Relaxed surfaces of KBi4Nb8Ta14 (P4/mmm)

Miller indices refer to the conventional cell with roughly a = 4.8 Å, c = 25.2 Å. A slab's termination, or an adsorbate's site, needn't be the most stable one. Unless it was free, the lattice is the bulk crystal's, which may come from another functional.

A (210) slab (20 Bi, 5 K, 40 Nb and 70 Ta atoms), relaxed in r2SCAN with the first 54 atoms held:
135
Lattice="10.7298 0 0 0 25.0347 0 0 0 25.2168" pbc="T T F"
K 6.438 0 10.999
Bi 1.073 2.811 10.999
Nb 6.438 4.652 10.999
Nb 1.073 6.115 10.999
Ta 6.438 7.701 10.999
Ta 1.073 9.337 10.999
Ta 6.438 10.911 10.999
Ta 1.073 12.517 10.999
Ta 6.438 14.124 10.999
Ta 1.073 15.697 10.999
Ta 6.438 17.333 10.999
Nb 1.073 18.92 10.999
Nb 6.438 20.383 10.999
Bi 1.073 22.224 10.999
Bi 4.292 2.811 12.072
Nb 9.657 4.659 12.072
Nb 4.292 6.115 12.072
Ta 9.657 7.701 12.072
Ta 4.292 9.337 12.072
Ta 9.657 10.911 12.072
Ta 4.292 12.517 12.072
Ta 9.657 14.123 12.072
Ta 4.292 15.697 12.072
Ta 9.657 17.334 12.072
Nb 4.292 18.92 12.072
Nb 9.657 20.376 12.072
Bi 4.292 22.224 12.072
K 2.146 0 13.145
Bi 7.511 2.811 13.145
Nb 2.146 4.652 13.145
Nb 7.511 6.115 13.145
Ta 2.146 7.701 13.145
Ta 7.511 9.337 13.145
Ta 2.146 10.911 13.145
Ta 7.511 12.517 13.145
Ta 2.146 14.124 13.145
Ta 7.511 15.697 13.145
Ta 2.146 17.333 13.145
Nb 7.511 18.92 13.145
Nb 2.146 20.383 13.145
Bi 7.511 22.224 13.145
Bi 0 2.811 14.218
Nb 5.365 4.659 14.218
Nb 0 6.115 14.218
Ta 5.365 7.701 14.218
Ta 0 9.337 14.218
Ta 5.365 10.911 14.218
Ta 0 12.517 14.218
Ta 5.365 14.123 14.218
Ta 0 15.697 14.218
Ta 5.365 17.334 14.218
Nb 0 18.92 14.218
Nb 5.365 20.376 14.218
Bi 0 22.224 14.218
Bi 1.887 3.661 6.892
Bi 1.887 21.374 6.892
Nb 7.725 5.225 7.793
Nb 7.725 19.81 7.793
Bi 5.204 3.576 7.899
Nb 2.393 6.283 7.942
Nb 2.393 18.752 7.942
Bi 5.204 21.459 7.899
Ta 7.621 7.933 8.036
Ta 7.621 17.102 8.036
Ta 2.236 9.338 8.094
Ta 7.598 10.955 8.083
Ta 2.236 12.517 8.096
Ta 7.598 14.079 8.083
Ta 2.236 15.696 8.094
K 0.915 0 8.239
Nb 0.109 4.728 8.849
Nb 0.109 20.306 8.849
Nb 5.458 6.311 8.882
Ta 0.052 7.747 8.899
Ta 5.367 9.408 8.891
Ta 0.083 10.915 8.896
Ta 5.42 12.517 8.906
Ta 0.083 14.12 8.896
Ta 5.367 15.627 8.891
Ta 0.052 17.288 8.899
Nb 5.458 18.724 8.882
Bi 8.509 3.046 9.549
Bi 8.509 21.989 9.549
Nb 3.225 4.561 9.766
Nb 3.225 20.474 9.766
Nb 8.598 6.206 9.973
Ta 8.603 9.366 10.009
Ta 3.203 10.926 10.007
Ta 8.582 12.517 9.991
Ta 3.203 14.109 10.007
Ta 8.603 15.668 10.009
Nb 8.598 18.829 9.973
Ta 3.213 7.738 10.054
Ta 3.213 17.297 10.054
Nb 3.203 6.2 15.236
Ta 8.587 7.735 15.167
Ta 3.201 9.362 15.207
Ta 8.6 10.926 15.211
Ta 3.221 12.517 15.227
Ta 8.6 14.109 15.211
Ta 3.201 15.673 15.207
Ta 8.587 17.3 15.167
Nb 3.203 18.835 15.236
Nb 8.577 4.553 15.453
Nb 8.577 20.482 15.453
K 6.128 0 15.582
Bi 3.293 3.015 15.664
Bi 3.293 22.02 15.664
Nb 6.339 6.3 16.344
Ta 1.022 7.742 16.319
Ta 6.435 9.401 16.324
Ta 0.991 10.912 16.32
Ta 6.382 12.517 16.308
Ta 0.991 14.122 16.32
Ta 6.435 15.634 16.324
Ta 1.022 17.293 16.319
Nb 6.339 18.735 16.344
Nb 0.976 4.729 16.374
Nb 0.976 20.306 16.374
Ta 9.568 9.334 17.12
Ta 4.207 10.951 17.131
Ta 9.57 12.517 17.12
Ta 4.207 14.084 17.131
Ta 9.568 15.701 17.12
K 0.273 0 17.232
Ta 4.175 7.922 17.179
Ta 4.175 17.112 17.179
Bi 6.549 3.535 17.269
Nb 9.417 6.272 17.275
Nb 9.417 18.763 17.275
Bi 6.549 21.499 17.269
Nb 4.053 5.217 17.419
Nb 4.053 19.817 17.419
Bi 9.914 3.64 18.31
Bi 9.914 21.394 18.31

A (213) slab (20 Bi, 5 K, 40 Nb and 70 Ta atoms), relaxed in r2SCAN with the first 62 atoms held:
135
Lattice="10.7298 0 0 -2.146 25.8492 0 0 0 28.8287" pbc="T T F"
Ta 1.073 18.409 12.063
Bi 2.146 5.128 12.155
Ta 3.219 13.507 12.216
Nb 4.292 21.797 12.299
Nb 5.365 8.595 12.371
Ta 6.438 16.886 12.455
Bi 7.511 25.265 12.516
Ta 8.584 11.983 12.608
Nb 0 7.178 12.735
Ta -1.073 20.262 12.694
Ta 1.073 15.33 12.855
Ta 3.219 10.398 13.015
Nb 2.146 23.482 12.974
Ta 4.292 18.677 13.102
Bi 5.365 5.395 13.194
Ta 6.438 13.774 13.255
Nb 7.511 22.065 13.339
Nb 8.584 8.862 13.41
Ta -1.073 17.152 13.494
Ta 1.073 12.25 13.647
Bi 0 25.532 13.555
Ta 2.146 20.528 13.734
Nb 3.219 7.451 13.773
K 0 2.672 13.894
Ta 4.292 15.597 13.894
Nb 5.365 23.743 14.015
Ta 6.438 10.665 14.054
Ta 7.511 18.944 14.141
Bi 8.584 5.662 14.233
Ta -1.073 14.042 14.294
Nb 1.073 9.129 14.449
Nb 0 22.332 14.378
Ta 2.146 17.42 14.533
Bi 3.219 25.799 14.594
Ta 4.292 12.517 14.686
Nb 6.438 7.712 14.814
Ta 5.365 20.796 14.773
Ta 7.511 15.864 14.933
Ta 9.657 10.932 15.093
Nb 8.584 24.016 15.053
Ta 0 19.211 15.18
Bi 1.073 5.929 15.272
Ta 2.146 14.308 15.333
Nb 3.219 22.599 15.417
Nb 4.292 9.396 15.488
Bi 8.584 0.217 15.633
Ta 5.365 17.687 15.572
Ta 7.511 12.784 15.725
Ta 8.584 21.063 15.812
Nb 9.657 7.986 15.851
K 6.438 3.207 15.972
Ta 0 16.131 15.972
Ta 2.146 11.2 16.133
Nb 1.073 24.277 16.093
Ta 3.219 19.478 16.219
Bi 4.292 6.196 16.311
Ta 5.365 14.576 16.372
Nb 7.511 9.664 16.528
Nb 6.438 22.866 16.456
Ta 8.584 17.954 16.611
Bi 1.073 0.484 16.672
Ta 0 13.052 16.764
Bi 4.375 21.956 6.827
K 5.329 25.27 7.791
Nb 7.162 21.734 7.926
Nb 2.272 20.429 8.305
Ta 7.699 19.066 8.838
Nb 0.052 21.987 8.8
Bi 8.547 24.05 9.002
Ta 2.273 17.625 9.217
Nb 5.382 20.657 9.263
Ta 7.657 16.108 9.625
Nb 3.163 22.523 9.608
Ta 0.003 19.303 9.654
Ta 2.26 14.626 10
Ta 5.437 17.77 10.043
Bi 1.073 24.489 10.137
Bi 9.642 8.162 10.246
Nb 8.57 21.18 10.241
Ta 7.585 13.06 10.401
Ta 0.084 16.339 10.415
Ta 3.208 19.682 10.747
Ta 2.257 11.538 10.769
Ta 5.449 14.818 10.817
Nb 6.434 22.872 10.762
Ta 8.586 18.129 11.146
Ta 7.488 10.001 11.164
Ta 0.101 13.273 11.209
Nb 1.06 21.504 11.221
Bi 4.296 24.814 11.296
Nb 1.983 8.398 11.544
Ta 3.216 16.624 11.499
Ta 5.402 11.781 11.601
Ta 6.448 19.95 11.743
K 4.269 2.056 11.771
Nb -1.086 23.266 11.807
Nb 7.444 7.047 11.867
Ta 8.57 15.061 11.887
Ta 0.068 10.268 11.975
Ta 0.998 21.291 16.807
Ta 3.227 16.413 16.933
Nb 2.164 8.188 17.003
Ta 5.362 11.524 17.09
Nb 4.374 24.385 17.076
Ta 6.373 19.687 17.224
Ta 8.589 14.852 17.319
Nb -0.99 23.101 17.281
Bi 7.522 6.633 17.546
Nb 0.015 9.953 17.59
Ta 0.964 18.196 17.623
Ta 4.29 21.521 17.611
Ta 3.202 13.347 17.673
Bi 4.413 0.423 17.759
Ta 6.358 16.663 18.01
Ta -1.162 19.943 18.033
Ta 8.586 11.772 18.079
K 2.193 3.805 18.204
Nb 5.427 8.587 18.175
Ta 0.983 15.132 18.421
Ta 4.197 18.399 18.437
Nb 3.215 10.312 18.549
Bi 0.045 6.956 18.686
Ta 6.387 13.71 18.785
Ta -1.188 16.839 18.835
Nb 8.647 8.879 19.186
Ta 1.049 12.166 19.197
Ta 4.139 15.392 19.191
Nb 6.337 10.811 19.574
Ta 9.5 13.825 19.591
Bi 3.264 7.434 19.832
Nb 1.006 9.486 20.018
Ta 4.101 12.516 19.992
Nb 9.483 10.953 20.468
Nb 4.248 9.937 20.937
Bi 6.841 8.595 21.392

A (112) slab (16 Bi, 4 K, 32 Nb and 56 Ta atoms), relaxed in r2SCAN with the first 54 atoms held:
108
Lattice="6.7861 0 0 0 25.9382 0 0 0 30.7548" pbc="T T F"
Bi 1.697 1.382 12.211
Bi 5.09 1.382 12.211
Ta 1.697 14.707 12.307
Ta 5.09 14.707 12.307
Ta 0 9.644 12.693
Ta 3.393 9.643 12.692
Nb 1.697 4.571 13.075
Nb 5.09 4.571 13.075
K 0 24.163 13.113
Nb 1.697 17.817 13.15
Nb 5.09 17.817 13.15
Ta 0 12.744 13.533
Ta 3.393 12.744 13.533
Ta 1.697 7.681 13.918
Ta 5.09 7.681 13.918
Bi 1.697 21.006 14.015
Bi 5.09 21.006 14.015
Nb 0 2.715 14.33
Nb 3.393 2.721 14.331
Ta 0 15.842 14.373
Ta 3.393 15.842 14.373
Ta 1.697 10.75 14.75
Ta 5.09 10.75 14.75
Ta 0 5.658 15.128
Ta 3.393 5.657 15.127
Nb 0 18.779 15.169
Nb 3.393 18.785 15.17
Bi 1.697 0.494 15.486
Bi 5.09 0.494 15.486
Ta 1.697 13.819 15.582
Ta 5.09 13.819 15.582
Ta 0 8.755 15.967
Ta 3.393 8.756 15.967
Nb 1.697 3.683 16.35
Nb 5.09 3.683 16.35
Nb 1.697 16.929 16.425
Nb 5.09 16.929 16.425
K 3.393 23.275 16.388
Ta 0 11.856 16.808
Ta 3.393 11.856 16.808
Ta 1.697 6.793 17.193
Ta 5.09 6.793 17.193
Bi 1.697 20.118 17.29
Bi 5.09 20.118 17.29
Nb 0 1.833 17.606
Nb 3.393 1.827 17.605
Ta 0 14.954 17.648
Ta 3.393 14.955 17.648
Ta 1.697 9.862 18.025
Ta 5.09 9.862 18.025
Ta 0 4.77 18.402
Ta 3.393 4.77 18.402
Nb 0 17.897 18.445
Nb 3.393 17.891 18.444
Nb 0 5.133 7.805
Nb 3.393 5.142 7.805
Bi 1.7 2.76 8.444
Bi 5.086 2.76 8.444
Ta 0 7.549 8.763
Ta 3.393 7.553 8.762
Ta 0 10.424 9.678
Ta 3.393 10.425 9.678
K 3.393 25.005 9.696
Nb 1.696 5.527 9.857
Nb 5.09 5.527 9.857
Bi 1.704 21.49 10.323
Bi 5.082 21.49 10.323
Ta 0 13.526 10.521
Ta 3.393 13.524 10.521
Ta 1.696 8.529 10.734
Ta 5.09 8.529 10.734
Nb 0 3.498 10.911
Nb 3.393 3.497 10.916
Ta 0 16.708 11.362
Ta 3.393 16.702 11.36
Ta 1.696 11.615 11.504
Ta 5.09 11.615 11.504
Nb 0 19.626 11.824
Nb 3.393 19.6 11.813
Ta 0 6.517 11.922
Ta 3.393 6.518 11.922
Ta 1.696 12.915 18.796
Ta 5.09 12.915 18.796
Ta 0 7.892 19.197
Ta 3.393 7.891 19.198
Nb 1.707 2.859 19.43
Nb 5.079 2.859 19.43
Bi 1.697 25.895 19.393
Bi 5.089 25.895 19.393
Nb 1.696 16.043 19.728
Nb 5.09 16.043 19.728
K 0 22.435 19.773
Ta 0 10.98 20.046
Ta 3.393 10.98 20.046
Ta 1.695 6.028 20.225
Ta 5.091 6.028 20.225
Ta 0 14.03 20.761
Ta 3.393 14.029 20.762
Bi 1.699 18.989 20.803
Bi 5.087 18.989 20.803
Ta 1.696 9.056 21.031
Ta 5.09 9.056 21.031
Ta 1.696 12.133 21.897
Ta 5.09 12.133 21.897
Nb 0 16.786 21.932
Nb 3.393 16.788 21.929
Nb 1.696 14.868 22.779
Nb 5.09 14.868 22.779

A (212) slab (20 Bi, 5 K, 40 Nb and 70 Ta atoms), relaxed in r2SCAN with the first 61 atoms held:
135
Lattice="10.7298 0 0 2.146 25.3999 0 0 0 28.046" pbc="T T F"
Nb 1.073 5.861 11.806
Ta 4.292 12.204 11.807
Ta 7.511 18.716 11.779
Bi 5.365 23.717 12.01
Bi 6.438 4.04 12.118
Ta 9.657 10.654 12.073
Ta 2.146 17.103 12.055
Ta 4.292 9.041 12.349
Ta 7.511 15.552 12.321
Nb 10.73 21.903 12.321
Nb 9.657 7.478 12.617
Ta 2.146 13.969 12.593
Nb 5.365 20.461 12.568
Ta 10.73 18.897 12.837
Nb 4.292 6.036 12.864
Ta 7.511 12.386 12.864
Ta 2.146 10.835 13.13
Ta 5.365 17.285 13.113
Bi 8.584 23.898 13.068
Bi 9.657 4.221 13.175
Ta 7.511 9.222 13.407
Ta 10.73 15.734 13.379
Nb 3.219 22.078 13.38
Nb 8.584 20.642 13.626
K 4.292 1.45 13.65
Nb 2.146 7.659 13.675
Ta 5.365 14.15 13.65
Nb 7.511 6.223 13.921
Ta 10.73 12.567 13.922
Ta 3.219 19.079 13.894
Bi 11.803 24.08 14.125
Bi 2.146 4.402 14.233
Ta 5.365 11.016 14.188
Ta 8.584 17.466 14.171
Ta 3.219 15.914 14.436
Nb 6.438 22.265 14.436
Ta 10.73 9.404 14.464
Nb 5.365 7.84 14.732
Ta 8.584 14.332 14.708
Nb 11.803 20.823 14.684
Nb 10.73 6.398 14.979
Ta 3.219 12.749 14.979
Ta 6.438 19.26 14.952
Ta 8.584 11.197 15.245
Ta 11.803 17.647 15.228
Bi 4.292 24.261 15.183
Bi 5.365 4.584 15.29
Ta 3.219 9.585 15.522
Ta 6.438 16.096 15.494
Nb 9.657 22.44 15.495
Nb 4.292 21.004 15.741
K 10.73 1.813 15.765
Nb 8.584 8.022 15.79
Ta 11.803 14.513 15.765
Nb 3.219 6.586 16.036
Ta 6.438 12.93 16.037
Ta 9.657 19.441 16.009
Bi 7.511 24.442 16.24
Bi 8.584 4.765 16.348
Ta 1.073 11.379 16.303
Ta 4.292 17.829 16.286
Bi 2.954 21.851 7.01
Bi 6.287 22.204 7.936
Nb 8.834 20.594 8.165
Nb 3.532 19.491 8.507
K 4.413 25.362 8.714
Ta 8.751 17.963 8.9
Nb 11.853 21.122 9.075
Ta 3.338 16.577 9.187
Nb 6.562 19.7 9.412
Ta 8.684 15.01 9.453
Bi 9.607 23.037 9.546
Ta 3.3 13.501 9.704
Ta 11.857 18.253 9.686
Bi 10.761 4.118 9.841
Ta 8.658 11.923 9.959
Ta 6.446 16.675 9.984
Nb 4.319 21.542 9.986
Ta 3.286 10.354 10.229
Ta 11.872 15.189 10.244
Bi 3.515 4.415 10.358
Ta 8.597 8.719 10.527
Ta 6.506 13.619 10.519
Nb 9.672 20.007 10.512
Nb 3.112 7.238 10.681
Nb 8.557 5.787 10.827
Ta 1.16 12.049 10.792
Bi 2.129 23.38 10.773
Ta 4.307 18.504 10.871
Ta 6.507 10.521 11.06
Ta 9.676 16.909 11.107
Nb 7.454 21.713 11.051
K 8.624 1.08 11.226
Ta 1.092 8.921 11.351
Ta 4.282 15.365 11.356
Nb 2.162 20.277 11.459
Nb 6.5 7.295 11.569
Ta 9.643 13.785 11.601
Ta 6.436 9.824 16.517
Ta 9.67 16.27 16.473
Nb 2.02 22.735 16.594
Ta 4.296 14.704 16.752
Nb 7.428 21.212 16.771
Nb 1.074 8.226 16.862
Ta 9.661 13.12 17
Ta 2.095 19.579 17.014
Ta 4.275 11.595 17.238
Nb 6.527 6.78 17.301
Ta 7.457 17.961 17.279
Ta 9.651 9.979 17.511
Nb 5.283 22.611 17.465
Ta 2.053 16.425 17.575
Bi 1.145 5.135 17.704
Nb 10.844 21.275 17.684
Nb 4.282 8.497 17.847
Ta 7.45 14.865 17.826
Ta 5.351 19.74 17.823
Bi 10.667 24.183 17.972
K 6.488 2.2 18.051
Ta 2.047 13.308 18.126
Ta 10.653 18.11 18.106
Nb 9.683 6.948 18.295
Ta 7.457 11.849 18.366
Ta 5.293 16.557 18.393
Ta 10.605 15.003 18.639
Ta 2.105 10.29 18.659
Bi 4.317 5.494 18.802
Nb 7.395 8.864 18.925
Ta 5.225 13.499 18.915
Nb 2.055 7.537 19.234
Ta 10.564 11.908 19.184
Ta 5.17 10.547 19.467
Nb 10.521 8.915 19.782
Nb 5.286 7.874 20.173
Bi 7.844 6.406 20.432

A (211) slab (20 Bi, 5 K, 40 Nb and 70 Ta atoms), relaxed in r2SCAN with the first 51 atoms held:
135
Lattice="10.7298 0 0 -4.2919 25.1265 0 0 0 26.1476" pbc="T T F"
Ta -1.073 13.205 11.124
Ta 4.292 11.604 11.262
Ta -1.073 10.036 11.396
Bi 2.146 22.967 11.364
Ta 4.292 8.406 11.536
Nb -3.219 21.126 11.522
Nb 2.146 19.675 11.647
Nb -1.073 6.826 11.671
Nb 4.292 5.368 11.796
Ta 7.511 18.095 11.782
Ta 2.146 16.465 11.922
Bi 9.657 3.534 11.953
Ta 7.511 14.896 12.056
K 4.292 0.733 12.193
Ta 2.146 13.296 12.193
Ta 7.511 11.696 12.331
Bi 5.365 23.059 12.433
Ta 2.146 10.128 12.465
Ta 7.511 8.498 12.605
Nb 0 21.225 12.591
Nb 2.146 6.918 12.74
Nb 5.365 19.767 12.716
Nb 7.511 5.466 12.865
Ta 0 18.186 12.851
Bi 2.146 3.626 13.022
Ta 5.365 16.556 12.991
Ta 0 14.989 13.125
Ta 5.365 13.388 13.262
Ta 0 11.787 13.4
Ta 5.365 10.22 13.534
Bi -2.146 23.151 13.503
Ta 0 8.59 13.674
Nb 3.219 21.31 13.66
Nb 5.365 7.009 13.809
Nb -2.146 19.858 13.785
Nb 0 5.551 13.934
Ta 3.219 18.278 13.92
Bi 5.365 3.717 14.091
Ta -2.146 16.648 14.06
Ta 3.219 15.08 14.194
K 0 0.916 14.331
Ta -2.146 13.48 14.331
Ta 3.219 11.88 14.469
Ta 8.584 10.311 14.603
Bi 1.073 23.242 14.572
Ta 3.219 8.681 14.743
Nb 6.438 21.408 14.729
Nb 8.584 7.101 14.878
Nb 1.073 19.95 14.854
Nb 3.219 5.65 15.003
Ta 6.438 18.37 14.989
Bi 2.961 21.752 7.403
Bi -0.221 3.805 7.88
K 1.839 0.585 8.035
Ta 5.387 14.467 8.116
Ta 0.026 12.878 8.264
Ta 5.369 11.422 8.373
Nb -1.893 20.34 8.403
Bi 6.329 22.066 8.441
Nb 5.609 5.682 8.544
Ta 0.094 9.772 8.512
Nb 0.132 6.612 8.627
Ta 5.457 8.377 8.556
Nb 3.537 19.216 8.607
Ta -1.988 17.657 8.809
Bi 3.166 3.966 8.88
Ta 3.338 16.232 8.878
Ta 3.201 13.095 9.089
Ta -2.168 14.604 9.054
Ta 8.65 11.44 9.183
Ta 3.212 9.906 9.309
Ta 8.647 8.256 9.446
Nb 1.141 20.833 9.372
Nb 3.31 6.821 9.527
Nb 6.565 19.345 9.53
Nb 8.728 5.219 9.638
K 8.447 0.568 9.667
Ta 1.147 17.875 9.68
Ta 6.377 16.309 9.807
Ta 1.022 14.776 9.913
Bi -1.126 22.659 9.982
Ta 6.401 13.128 10.143
Ta 1.056 11.544 10.281
Nb 4.288 21.106 10.295
Ta 6.46 9.979 10.391
Bi 6.355 3.645 10.488
Nb 1.1 5.128 10.571
Nb 6.456 6.831 10.643
Ta 1.068 8.339 10.555
Nb -1.049 19.498 10.65
Ta -1.062 16.368 10.917
Ta 4.284 17.986 10.856
Ta 4.279 14.814 11.025
Ta 1.078 16.713 15.118
Ta 6.454 15.132 15.189
Ta 1.085 13.565 15.338
Bi 8.607 3.924 15.355
Ta 6.44 11.976 15.446
Ta 1.053 10.447 15.574
Ta 6.436 8.811 15.659
Nb 1.062 7.31 15.887
Ta -1.066 18.404 15.906
Nb 4.285 19.894 15.878
Nb -1.089 21.605 15.96
Ta 4.288 16.715 16.144
Bi 4.352 23.09 16.055
Nb 6.428 5.694 16.247
Ta -1.069 15.195 16.308
Ta 4.235 13.648 16.446
Bi 1.142 4.217 16.6
Ta -1.154 12.076 16.574
Ta 4.291 10.575 16.694
Ta -1.124 8.963 16.843
Nb 2.002 21.485 16.888
Nb 4.184 7.503 16.98
Ta 2.159 18.43 17.049
Nb -3.304 19.892 16.988
K 5.829 1.012 17.123
Ta 7.57 16.821 17.055
Nb 9.599 6.048 17.212
Ta 7.393 13.691 17.255
Ta 2.041 15.328 17.261
Ta 2.052 12.197 17.39
Ta 7.401 10.583 17.508
Ta 2.031 9.209 17.674
Bi -3.103 22.73 17.695
Nb 7.202 7.613 17.91
Ta 5.305 18.37 17.93
Nb -0.208 20.063 17.926
Ta -0.052 17.091 17.966
Nb 5.138 21.039 17.98
Bi 4.48 4.882 18.224
Nb 1.932 6.52 18.153
Bi 0.235 22.768 18.736
Bi 7.783 5.145 19.211

A (111) slab (16 Bi, 4 K, 32 Nb and 56 Ta atoms), relaxed in r2SCAN with the first 38 atoms held:
108
Lattice="6.7861 0 0 3.393 25.2636 0 0 0 28.5779" pbc="T T F"
Nb 3.393 19.742 11.983
Nb 6.786 19.736 11.982
Ta 1.697 8.569 12.181
Ta 5.09 8.569 12.181
Ta 1.697 11.72 12.608
Ta 5.09 11.72 12.608
K 3.393 24.352 12.608
Ta 5.09 14.872 13.035
Ta 8.483 14.872 13.035
Nb 3.393 3.705 13.233
Nb 6.786 3.698 13.233
Nb 5.09 18.065 13.468
Nb 8.483 18.065 13.468
Ta 3.393 6.72 13.642
Ta 6.786 6.72 13.642
Bi 5.09 21.339 13.911
Bi 8.483 21.339 13.911
Ta 3.393 9.901 14.073
Ta 6.786 9.901 14.073
Ta 3.393 13.084 14.505
Ta 6.786 13.084 14.505
Bi 1.697 1.646 14.666
Bi 5.09 1.646 14.666
Ta 3.393 16.265 14.936
Ta 6.786 16.265 14.936
Nb 1.697 4.92 15.11
Nb 5.09 4.92 15.11
Nb 3.393 19.28 15.344
Nb 6.786 19.287 15.345
Ta 1.697 8.113 15.543
Ta 5.09 8.113 15.543
Ta 1.697 11.265 15.97
Ta 5.09 11.265 15.97
K 6.786 23.896 15.97
Ta 5.09 14.416 16.397
Ta 8.483 14.416 16.397
Nb 3.393 3.243 16.595
Nb 6.786 3.249 16.596
Bi 1.701 3.474 7.114
Bi 5.085 3.474 7.114
Ta 3.393 13.97 8.058
Ta 6.786 13.969 8.059
Ta 3.393 16.927 8.331
Ta 6.786 16.928 8.333
K 3.393 0.306 8.4
Nb 3.393 19.56 8.434
Nb 6.786 19.562 8.436
Nb 1.653 5.982 8.581
Nb 5.133 5.982 8.581
Ta 1.7 9.078 9.086
Ta 5.086 9.078 9.086
Ta 1.696 12.146 9.252
Ta 5.09 12.146 9.252
Nb 6.786 4.118 9.561
Nb 3.393 4.156 9.575
Ta 5.089 15.224 9.761
Ta 8.483 15.224 9.761
Bi 5.089 21.475 9.996
Bi 8.483 21.475 9.996
Nb 5.089 18.35 10.111
Nb 8.483 18.35 10.111
Ta 3.393 7.208 10.363
Ta 6.786 7.215 10.377
Ta 6.786 10.37 10.75
Ta 3.393 10.366 10.751
Bi 1.704 2.236 11.14
Bi 5.082 2.236 11.14
Ta 3.393 13.488 11.146
Ta 6.786 13.489 11.147
Ta 3.393 16.673 11.617
Ta 6.786 16.673 11.618
Nb 1.696 5.343 11.711
Nb 5.09 5.343 11.711
Nb 5.09 17.643 16.866
Nb 8.482 17.643 16.866
Ta 3.393 6.313 16.96
Ta 6.786 6.312 16.96
Ta 3.393 9.498 17.432
Ta 6.786 9.496 17.431
Bi 5.082 20.749 17.437
Bi 8.49 20.749 17.437
Ta 3.393 12.619 17.827
Ta 6.786 12.615 17.828
Ta 3.393 15.777 18.215
Ta 6.786 15.77 18.201
Nb 1.697 4.635 18.467
Nb 5.089 4.635 18.467
Bi 1.697 1.511 18.582
Bi 5.089 1.511 18.582
Ta 1.697 7.761 18.817
Ta 5.089 7.761 18.817
Nb 3.393 18.829 19.003
Nb 6.786 18.868 19.017
Ta 1.696 10.839 19.326
Ta 5.09 10.839 19.326
Ta 5.086 13.907 19.492
Ta 8.486 13.907 19.492
Nb 5.133 17.004 19.997
Nb 8.439 17.004 19.997
Nb 3.393 3.425 20.144
Nb 6.786 3.423 20.142
Ta 3.393 6.059 20.247
Ta 6.786 6.057 20.245
K 3.393 22.679 20.178
Ta 3.393 9.015 20.52
Ta 6.786 9.016 20.519
Bi 5.085 19.511 21.464
Bi 8.487 19.511 21.464

A (110) slab (16 Bi, 4 K, 32 Nb and 56 Ta atoms), relaxed in r2SCAN with the first 54 atoms held:
108
Lattice="6.7861 0 0 0 25.0347 0 0 0 27.4357" pbc="T T F"
K 3.393 0 11.173
Nb 0 4.659 11.173
Nb 3.393 4.652 11.173
Ta 0 7.701 11.173
Ta 3.393 7.701 11.173
Ta 0 10.911 11.173
Ta 3.393 10.911 11.173
Ta 0 14.123 11.173
Ta 3.393 14.124 11.173
Ta 0 17.334 11.173
Ta 3.393 17.333 11.173
Nb 0 20.376 11.173
Nb 3.393 20.383 11.173
Bi 1.697 2.811 12.87
Bi 5.09 2.811 12.87
Nb 1.697 6.115 12.87
Nb 5.09 6.115 12.87
Ta 1.697 9.337 12.87
Ta 5.09 9.337 12.87
Ta 1.697 12.517 12.87
Ta 5.09 12.517 12.87
Ta 1.697 15.697 12.87
Ta 5.09 15.697 12.87
Nb 1.697 18.92 12.87
Nb 5.09 18.92 12.87
Bi 1.697 22.224 12.87
Bi 5.09 22.224 12.87
K 0 0 14.566
Nb 0 4.652 14.566
Nb 3.393 4.659 14.566
Ta 0 7.701 14.566
Ta 3.393 7.701 14.566
Ta 0 10.911 14.566
Ta 3.393 10.911 14.566
Ta 0 14.124 14.566
Ta 3.393 14.123 14.566
Ta 0 17.333 14.566
Ta 3.393 17.334 14.566
Nb 0 20.383 14.566
Nb 3.393 20.376 14.566
Bi 1.697 2.811 16.263
Bi 5.09 2.811 16.263
Nb 1.697 6.115 16.263
Nb 5.09 6.115 16.263
Ta 1.697 9.337 16.263
Ta 5.09 9.337 16.263
Ta 1.697 12.517 16.263
Ta 5.09 12.517 16.263
Ta 1.697 15.697 16.263
Ta 5.09 15.697 16.263
Nb 1.697 18.92 16.263
Nb 5.09 18.92 16.263
Bi 1.697 22.224 16.263
Bi 5.09 22.224 16.263
Nb 0 5.25 7.665
Nb 3.393 5.257 7.66
Nb 0 19.785 7.665
Nb 3.393 19.778 7.66
Ta 0 7.877 7.888
Ta 3.393 7.88 7.887
Ta 0 17.158 7.888
Ta 3.393 17.154 7.887
K 0 0 8.047
Ta 0 10.92 8.033
Ta 3.393 10.921 8.032
Ta 0 14.115 8.033
Ta 3.393 14.114 8.032
Bi 1.707 3.163 8.999
Bi 5.079 3.163 8.999
Bi 1.707 21.872 8.999
Bi 5.079 21.872 8.999
Nb 1.697 6.235 9.481
Nb 5.089 6.235 9.481
Ta 1.697 9.356 9.526
Ta 5.09 9.356 9.526
Ta 1.696 12.517 9.504
Ta 5.09 12.517 9.504
Ta 1.697 15.679 9.526
Ta 5.09 15.679 9.526
Nb 1.697 18.799 9.481
Nb 5.089 18.799 9.481
Ta 0 7.708 17.903
Ta 3.393 7.715 17.898
Ta 0 10.923 17.903
Ta 3.393 10.924 17.905
Ta 0 14.112 17.903
Ta 3.393 14.111 17.905
Ta 0 17.326 17.903
Ta 3.393 17.32 17.898
Nb 0 4.513 18.129
Nb 3.393 4.491 18.127
Nb 0 20.522 18.129
Nb 3.393 20.544 18.127
K 3.393 0 19.144
Nb 1.719 6.135 19.423
Nb 5.067 6.135 19.423
Ta 1.694 9.375 19.359
Ta 5.092 9.375 19.359
Ta 1.694 12.517 19.382
Ta 5.092 12.517 19.382
Ta 1.694 15.659 19.359
Ta 5.092 15.659 19.359
Nb 1.719 18.9 19.423
Nb 5.067 18.9 19.423
Bi 1.683 3.405 20.413
Bi 5.103 3.405 20.413
Bi 1.683 21.63 20.413
Bi 5.103 21.63 20.413
